Relaxed structures: Im-3m Na(110) on P4/nmm HfSiS(001)

6 cells of Na(110) on 6 of HfSiS(001), with [1-1-1] along [100]; the film is strained by +2.9% and −3.0% in the plane and +0.1% along its normal. The learned potential PET-MAD placed the film on the substrate, for up to three pairs of terminations. DFT then relaxed up to 6 Å on each side of the interface, with the rest of the substrate held and the rest of the film rigid, and the same atoms of each slab alone.

The interface (Hf24Na24S24Si24), relaxed in r2SCAN+rVV10:
96
Lattice="7.0297 0 0 0 10.5445 0 0 0 38.4" pbc="T T F"
S 1.757 0.002 6.556
S 5.272 0.002 6.556
S 1.757 3.517 6.556
S 5.272 3.517 6.556
S 1.757 7.032 6.556
S 5.272 7.032 6.556
Hf 0 1.759 7.532
Hf 3.515 1.759 7.532
Hf 0 5.274 7.532
Hf 3.515 5.274 7.532
Hf 0 8.789 7.532
Hf 3.515 8.789 7.532
Si 3.511 0.001 9.644
Si 7.026 0.001 9.644
Si 1.756 1.758 9.644
Si 5.271 1.758 9.644
Si 3.511 3.516 9.644
Si 7.026 3.516 9.644
Si 1.756 5.273 9.644
Si 5.271 5.273 9.644
Si 3.511 7.031 9.644
Si 7.026 7.031 9.644
Si 1.756 8.788 9.644
Si 5.271 8.788 9.644
Hf 1.757 0 11.768
Hf 5.272 0 11.768
Hf 1.757 3.515 11.768
Hf 5.272 3.515 11.768
Hf 1.757 7.03 11.768
Hf 5.272 7.03 11.768
S 0 1.757 12.657
S 3.515 1.757 12.657
S 0 5.272 12.657
S 3.515 5.272 12.657
S 0 8.787 12.657
S 3.515 8.787 12.657
S 1.757 0 14.59
S 5.272 0 14.59
S 1.757 3.515 14.59
S 5.272 3.515 14.59
S 1.757 7.03 14.59
S 5.272 7.03 14.59
Hf 0 1.757 15.479
Hf 3.515 1.757 15.479
Hf 0 5.272 15.479
Hf 3.515 5.272 15.479
Hf 0 8.787 15.479
Hf 3.515 8.787 15.479
Si 3.512 0.001 17.63
Si 7.026 0.001 17.63
Si 1.756 1.76 17.634
Si 5.27 1.76 17.634
Si -0.001 3.515 17.635
Si 3.515 3.515 17.635
Si 1.759 5.272 17.635
Si 5.273 5.272 17.635
Si 0.002 7.03 17.631
Si 3.517 7.03 17.631
Si 1.757 8.787 17.632
Si 5.271 8.787 17.632
Hf 1.748 0.001 19.716
Hf 5.262 0.001 19.716
Hf 1.756 3.516 19.727
Hf 5.271 3.516 19.727
Hf 1.766 7.031 19.719
Hf 5.281 7.031 19.719
S 3.501 1.751 20.831
S 7.016 1.751 20.832
S 0.011 5.279 20.83
S 3.526 5.28 20.83
S 3.514 8.791 20.836
S 7.029 8.791 20.836
Na 3.49 3.521 23.094
Na 7.005 3.518 23.094
Na 0.597 7.046 23.069
Na 4.112 7.046 23.069
Na 2.808 10.543 23.063
Na 6.323 10.538 23.063
Na 1.221 1.746 25.988
Na 4.736 1.748 25.988
Na 2.176 5.303 25.986
Na 5.691 5.304 25.985
Na 3.443 8.801 26.065
Na 6.958 8.8 26.067
Na 2.276 0.011 28.933
Na 5.791 0.011 28.933
Na 3.448 3.526 28.933
Na 6.963 3.526 28.933
Na 1.105 7.041 28.933
Na 4.62 7.041 28.933
Na 1.105 1.772 31.89
Na 4.62 1.772 31.89
Na 2.276 5.287 31.89
Na 5.791 5.287 31.89
Na 3.448 8.802 31.89
Na 6.963 8.802 31.89

The strained slab of Im-3m Na(110) alone (Na24), relaxed in r2SCAN+rVV10:
24
Lattice="7.0297 0 0 0 10.5445 0 0 0 22.4" pbc="T T F"
Na 2.268 0.026 6.818
Na 5.787 0.028 6.798
Na 3.45 3.54 6.808
Na 6.962 3.535 6.813
Na 1.096 7.056 6.803
Na 4.608 7.055 6.823
Na 1.094 1.783 9.716
Na 4.616 1.777 9.7
Na 2.277 5.297 9.702
Na 5.788 5.293 9.713
Na 3.42 8.817 9.715
Na 6.943 8.816 9.699
Na 2.267 0.025 12.646
Na 5.781 0.025 12.646
Na 3.438 3.54 12.646
Na 6.953 3.54 12.646
Na 1.095 7.055 12.646
Na 4.61 7.055 12.646
Na 1.095 1.787 15.602
Na 4.61 1.787 15.602
Na 2.267 5.301 15.602
Na 5.782 5.301 15.602
Na 3.438 8.816 15.602
Na 6.953 8.816 15.602
